Relaxed structures from a DFT study of Hacac adsorbed on Rh(211)

They can include metastable forms and reference structures, such as a clean host or a free molecule. Learned potentials proposed many of the starting structures, and made any amorphous part.

A slab (C5H8O2Rh72), relaxed in rev-vdW-DF2 with the first 36 atoms held:
87
Lattice="10.4379 0 0 -2.0876 10.227 0 0 0 25" pbc="T T F"
Rh 9.394 0.852 6
Rh 7.307 2.557 6
Rh 5.219 4.261 6
Rh 3.131 5.966 6
Rh 1.044 7.67 6
Rh -1.044 9.375 6
Rh 3.479 0 6.778
Rh 1.392 1.704 6.778
Rh -0.696 3.409 6.778
Rh 7.654 5.114 6.778
Rh 5.567 6.818 6.778
Rh 3.479 8.523 6.778
Rh 5.915 0.852 7.556
Rh 3.827 2.557 7.556
Rh 1.74 4.261 7.556
Rh -0.348 5.966 7.556
Rh 8.002 7.67 7.556
Rh 5.915 9.375 7.556
Rh 0 0 8.334
Rh 8.35 1.704 8.334
Rh 6.263 3.409 8.334
Rh 4.175 5.114 8.334
Rh 2.088 6.818 8.334
Rh 0 8.523 8.334
Rh 2.436 0.852 9.112
Rh 0.348 2.557 9.112
Rh 8.698 4.261 9.112
Rh 6.611 5.966 9.112
Rh 4.523 7.67 9.112
Rh 2.436 9.375 9.112
Rh 6.959 0 9.89
Rh 4.871 1.704 9.89
Rh 2.783 3.409 9.89
Rh 0.696 5.114 9.89
Rh -1.392 6.818 9.89
Rh 6.959 8.523 9.89
Rh 9.384 0.837 10.654
Rh 7.297 2.54 10.653
Rh 5.206 4.246 10.655
Rh 3.117 5.952 10.653
Rh 1.031 7.655 10.655
Rh -1.055 9.361 10.655
Rh 1.377 1.684 11.397
Rh 9.728 3.382 11.397
Rh 7.643 5.094 11.387
Rh 5.548 6.799 11.391
Rh 3.457 8.505 11.397
Rh 1.373 10.205 11.402
Rh 5.896 0.866 12.209
Rh 3.832 2.545 12.209
Rh 1.753 4.248 12.199
Rh -0.338 5.954 12.187
Rh 8.004 7.671 12.174
Rh 5.906 9.38 12.181
Rh 8.339 1.705 13.038
Rh 6.268 3.423 13.009
Rh 4.182 5.121 13.024
Rh 2.092 6.81 13.031
Rh -0.001 8.519 13.043
Rh 8.348 10.225 13.039
Rh 2.414 0.833 13.691
Rh 0.325 2.542 13.691
Rh 8.682 4.255 13.688
Rh 6.606 5.961 13.686
Rh 4.518 7.655 13.693
Rh 2.429 9.343 13.694
Rh 0.641 5.086 14.416
Rh 9 6.778 14.414
Rh 6.926 8.478 14.413
Rh 4.853 10.157 14.412
Rh 4.87 1.694 14.474
Rh 2.751 3.401 14.479
H 6.395 4.285 16.209
C 4.876 2.76 16.402
C 3.714 3.655 16.39
H 7.025 2.629 16.477
H 3.916 4.727 16.476
O 4.68 1.456 16.554
C 2.392 3.191 16.691
C 6.225 3.335 16.739
H 1.441 5.136 16.748
H 3.026 1.412 16.881
H 0.319 3.721 16.871
O 2.162 1.904 17.034
C 1.306 4.117 17.156
H 6.267 3.531 17.826
H 1.326 4.195 18.258

A slab (C5H8O2Rh72), relaxed in rev-vdW-DF2 with the first 36 atoms held:
87
Lattice="10.4379 0 0 -2.0876 10.227 0 0 0 25" pbc="T T F"
Rh 9.394 0.852 6
Rh 7.307 2.557 6
Rh 5.219 4.261 6
Rh 3.131 5.966 6
Rh 1.044 7.67 6
Rh -1.044 9.375 6
Rh 3.479 0 6.778
Rh 1.392 1.704 6.778
Rh -0.696 3.409 6.778
Rh 7.654 5.114 6.778
Rh 5.567 6.818 6.778
Rh 3.479 8.523 6.778
Rh 5.915 0.852 7.556
Rh 3.827 2.557 7.556
Rh 1.74 4.261 7.556
Rh -0.348 5.966 7.556
Rh 8.002 7.67 7.556
Rh 5.915 9.375 7.556
Rh 0 0 8.334
Rh 8.35 1.704 8.334
Rh 6.263 3.409 8.334
Rh 4.175 5.114 8.334
Rh 2.088 6.818 8.334
Rh 0 8.523 8.334
Rh 2.436 0.852 9.112
Rh 0.348 2.557 9.112
Rh 8.698 4.261 9.112
Rh 6.611 5.966 9.112
Rh 4.523 7.67 9.112
Rh 2.436 9.375 9.112
Rh 6.959 0 9.89
Rh 4.871 1.704 9.89
Rh 2.783 3.409 9.89
Rh 0.696 5.114 9.89
Rh -1.392 6.818 9.89
Rh 6.959 8.523 9.89
Rh 9.378 0.839 10.648
Rh 7.295 2.544 10.656
Rh 5.208 4.247 10.654
Rh 3.119 5.946 10.656
Rh 1.033 7.656 10.658
Rh -1.055 9.363 10.652
Rh 1.37 1.687 11.395
Rh 9.721 3.391 11.399
Rh 7.64 5.093 11.4
Rh 5.551 6.793 11.393
Rh 3.465 8.496 11.398
Rh 1.379 10.212 11.389
Rh 5.918 0.85 12.175
Rh 3.819 2.563 12.176
Rh 1.72 4.277 12.209
Rh -0.351 5.971 12.211
Rh 8.009 7.664 12.188
Rh 5.93 9.358 12.199
Rh 0.006 0.008 13.024
Rh 8.35 1.692 13.036
Rh 6.259 3.41 13.046
Rh 4.166 5.115 13.04
Rh 2.088 6.822 13.033
Rh 0.006 8.529 13.012
Rh 2.431 0.842 13.691
Rh 0.347 2.544 13.695
Rh 8.679 4.213 13.682
Rh 6.572 5.95 13.686
Rh 4.521 7.666 13.697
Rh 2.427 9.371 13.689
Rh 4.835 1.661 14.414
Rh 2.769 3.351 14.417
Rh 6.928 8.533 14.444
Rh 4.822 10.191 14.414
Rh 0.684 5.075 14.472
Rh 8.996 6.801 14.469
H 0.443 9.211 16.036
H -1.82 9.691 16.105
C -1.199 7.84 16.288
O 8.22 8.834 16.382
O 0.331 5.26 16.523
C 8.722 6.534 16.604
H 0.916 7.57 16.551
H 9.215 3.197 16.671
C -0.944 5.327 16.712
C 0.158 8.352 16.667
H 7.667 6.465 16.882
H 7.708 4.116 17.004
C 8.791 4.077 17.174
H 0.14 8.68 17.723
H 8.973 3.966 18.258

A slab (C5H8O2Rh72), relaxed in rev-vdW-DF2 with the first 36 atoms held:
87
Lattice="10.4379 0 0 -2.0876 10.227 0 0 0 25" pbc="T T F"
Rh 9.394 0.852 6
Rh 7.307 2.557 6
Rh 5.219 4.261 6
Rh 3.131 5.966 6
Rh 1.044 7.67 6
Rh -1.044 9.375 6
Rh 3.479 0 6.778
Rh 1.392 1.704 6.778
Rh -0.696 3.409 6.778
Rh 7.654 5.114 6.778
Rh 5.567 6.818 6.778
Rh 3.479 8.523 6.778
Rh 5.915 0.852 7.556
Rh 3.827 2.557 7.556
Rh 1.74 4.261 7.556
Rh -0.348 5.966 7.556
Rh 8.002 7.67 7.556
Rh 5.915 9.375 7.556
Rh 0 0 8.334
Rh 8.35 1.704 8.334
Rh 6.263 3.409 8.334
Rh 4.175 5.114 8.334
Rh 2.088 6.818 8.334
Rh 0 8.523 8.334
Rh 2.436 0.852 9.112
Rh 0.348 2.557 9.112
Rh 8.698 4.261 9.112
Rh 6.611 5.966 9.112
Rh 4.523 7.67 9.112
Rh 2.436 9.375 9.112
Rh 6.959 0 9.89
Rh 4.871 1.704 9.89
Rh 2.783 3.409 9.89
Rh 0.696 5.114 9.89
Rh -1.392 6.818 9.89
Rh 6.959 8.523 9.89
Rh 9.384 0.84 10.655
Rh 7.297 2.543 10.654
Rh 5.21 4.247 10.66
Rh 3.122 5.95 10.658
Rh 1.03 7.654 10.65
Rh -1.054 9.362 10.654
Rh 1.367 1.686 11.416
Rh 9.734 3.375 11.419
Rh 7.642 5.09 11.393
Rh 5.552 6.796 11.392
Rh 3.462 8.5 11.39
Rh 1.369 10.208 11.395
Rh 5.905 0.857 12.177
Rh 3.817 2.567 12.188
Rh 1.744 4.245 12.199
Rh -0.332 5.949 12.198
Rh 8.005 7.666 12.176
Rh 5.915 9.373 12.174
Rh 8.34 1.701 13.035
Rh 6.258 3.416 13.04
Rh 4.171 5.112 13.038
Rh 2.1 6.823 13.019
Rh 0.005 8.514 13.033
Rh 8.345 10.217 13.027
Rh 2.448 0.818 13.681
Rh 8.675 4.264 13.691
Rh 6.597 5.96 13.693
Rh 4.518 7.663 13.692
Rh 2.437 9.357 13.691
Rh 0.316 2.535 13.763
Rh 4.866 1.642 14.406
Rh 0.664 5.148 14.423
Rh 8.992 6.791 14.408
Rh 6.922 8.481 14.415
Rh 4.84 10.182 14.412
Rh 2.772 3.372 14.515
O 0.209 2.2 16.117
H -1.134 9.931 16.134
C 1.389 1.785 16.432
H 0.376 3.718 16.437
C 2.268 4.142 16.464
O 0.931 4.588 16.518
H 3.105 6.115 16.486
C 2.482 2.719 16.57
H 2.613 0.018 16.758
C 1.564 0.341 16.793
H 4.263 4.818 16.869
H 3.415 2.356 17.008
C 3.227 5.154 17.007
H 1.186 0.206 17.823
H 3.036 5.314 18.083

A slab (C5H8O2Rh72), relaxed in rev-vdW-DF2 with the first 36 atoms held:
87
Lattice="10.4379 0 0 -2.0876 10.227 0 0 0 25" pbc="T T F"
Rh 9.394 0.852 6
Rh 7.307 2.557 6
Rh 5.219 4.261 6
Rh 3.131 5.966 6
Rh 1.044 7.67 6
Rh -1.044 9.375 6
Rh 3.479 0 6.778
Rh 1.392 1.704 6.778
Rh -0.696 3.409 6.778
Rh 7.654 5.114 6.778
Rh 5.567 6.818 6.778
Rh 3.479 8.523 6.778
Rh 5.915 0.852 7.556
Rh 3.827 2.557 7.556
Rh 1.74 4.261 7.556
Rh -0.348 5.966 7.556
Rh 8.002 7.67 7.556
Rh 5.915 9.375 7.556
Rh 0 0 8.334
Rh 8.35 1.704 8.334
Rh 6.263 3.409 8.334
Rh 4.175 5.114 8.334
Rh 2.088 6.818 8.334
Rh 0 8.523 8.334
Rh 2.436 0.852 9.112
Rh 0.348 2.557 9.112
Rh 8.698 4.261 9.112
Rh 6.611 5.966 9.112
Rh 4.523 7.67 9.112
Rh 2.436 9.375 9.112
Rh 6.959 0 9.89
Rh 4.871 1.704 9.89
Rh 2.783 3.409 9.89
Rh 0.696 5.114 9.89
Rh -1.392 6.818 9.89
Rh 6.959 8.523 9.89
Rh 9.384 0.838 10.658
Rh 7.3 2.547 10.654
Rh 5.205 4.246 10.655
Rh 3.12 5.954 10.655
Rh 1.034 7.659 10.656
Rh -1.052 9.36 10.658
Rh 1.385 1.675 11.397
Rh 9.73 3.392 11.389
Rh 7.635 5.091 11.394
Rh 5.543 6.801 11.394
Rh 3.448 8.511 11.423
Rh 1.388 10.191 11.443
Rh 5.92 0.852 12.167
Rh 3.848 2.537 12.2
Rh 1.745 4.254 12.182
Rh -0.35 5.967 12.176
Rh 7.994 7.673 12.177
Rh 5.894 9.391 12.198
Rh 10.427 0.002 13.039
Rh 8.354 1.719 13.029
Rh 6.273 3.409 13.034
Rh 4.182 5.098 13.03
Rh 2.086 6.806 13.029
Rh -0.011 8.516 13.032
Rh 2.404 0.858 13.697
Rh 0.335 2.551 13.69
Rh 8.693 4.257 13.694
Rh 6.609 5.953 13.694
Rh 4.535 7.628 13.682
Rh 2.42 9.343 13.78
Rh 2.721 3.398 14.412
Rh 0.652 5.08 14.415
Rh 9.014 6.778 14.416
Rh 6.942 8.463 14.41
Rh 4.833 1.749 14.47
Rh 4.84 10.167 14.455
O 2.609 9.046 15.858
C 3.76 9.647 16.235
C 5.82 0.889 16.328
H 1.501 10.181 16.506
C 4.56 1.596 16.562
H 6.716 1.399 16.699
O 3.429 0.884 16.848
H 4.777 7.832 16.782
H 3.648 3.504 16.941
H 5.437 3.535 16.916
C 4.562 2.947 17.219
C 4.617 8.844 17.183
H 5.588 9.324 17.364
H 4.089 8.749 18.151
H 4.556 2.831 18.317

A slab (C5H8O2Rh72), relaxed in rev-vdW-DF2 with the first 36 atoms held:
87
Lattice="10.4379 0 0 -2.0876 10.227 0 0 0 25" pbc="T T F"
Rh 9.394 0.852 6
Rh 7.307 2.557 6
Rh 5.219 4.261 6
Rh 3.131 5.966 6
Rh 1.044 7.67 6
Rh -1.044 9.375 6
Rh 3.479 0 6.778
Rh 1.392 1.704 6.778
Rh -0.696 3.409 6.778
Rh 7.654 5.114 6.778
Rh 5.567 6.818 6.778
Rh 3.479 8.523 6.778
Rh 5.915 0.852 7.556
Rh 3.827 2.557 7.556
Rh 1.74 4.261 7.556
Rh -0.348 5.966 7.556
Rh 8.002 7.67 7.556
Rh 5.915 9.375 7.556
Rh 0 0 8.334
Rh 8.35 1.704 8.334
Rh 6.263 3.409 8.334
Rh 4.175 5.114 8.334
Rh 2.088 6.818 8.334
Rh 0 8.523 8.334
Rh 2.436 0.852 9.112
Rh 0.348 2.557 9.112
Rh 8.698 4.261 9.112
Rh 6.611 5.966 9.112
Rh 4.523 7.67 9.112
Rh 2.436 9.375 9.112
Rh 6.959 0 9.89
Rh 4.871 1.704 9.89
Rh 2.783 3.409 9.89
Rh 0.696 5.114 9.89
Rh -1.392 6.818 9.89
Rh 6.959 8.523 9.89
Rh 9.384 0.839 10.656
Rh 7.296 2.541 10.651
Rh 5.207 4.244 10.655
Rh 3.119 5.951 10.659
Rh 1.029 7.656 10.654
Rh -1.056 9.361 10.653
Rh 1.373 1.687 11.399
Rh 9.727 3.384 11.399
Rh 7.641 5.09 11.393
Rh 5.554 6.799 11.391
Rh 3.463 8.507 11.392
Rh 1.37 10.209 11.396
Rh 5.903 0.86 12.184
Rh 3.812 2.568 12.199
Rh 1.732 4.271 12.219
Rh -0.329 5.945 12.206
Rh 8.01 7.662 12.177
Rh 5.914 9.375 12.175
Rh 8.342 1.702 13.042
Rh 6.262 3.415 13.028
Rh 4.182 5.121 13.019
Rh 2.1 6.83 13.018
Rh 0.006 8.523 13.035
Rh 8.35 10.218 13.04
Rh 2.431 0.83 13.693
Rh 0.318 2.521 13.684
Rh 8.674 4.252 13.687
Rh 6.601 5.959 13.691
Rh 4.521 7.665 13.694
Rh 2.434 9.363 13.692
Rh 4.864 1.658 14.414
Rh 8.994 6.792 14.408
Rh 6.922 8.478 14.413
Rh 4.841 10.179 14.413
Rh 2.781 3.355 14.483
Rh 0.648 5.099 14.491
C 2.086 3.409 16.523
H 5.509 3.486 16.468
C 3.414 3.95 16.54
C 0.892 4.262 16.541
O 1.032 5.576 16.486
H 2.741 5.73 16.514
O 3.632 5.282 16.621
H 9.865 2.677 16.711
H 4.447 2.07 16.842
H 1.953 2.371 16.84
H 9.198 4.335 16.836
C 4.601 3.153 16.995
C -0.388 3.691 17.094
H 4.765 3.318 18.076
H -0.307 3.637 18.195
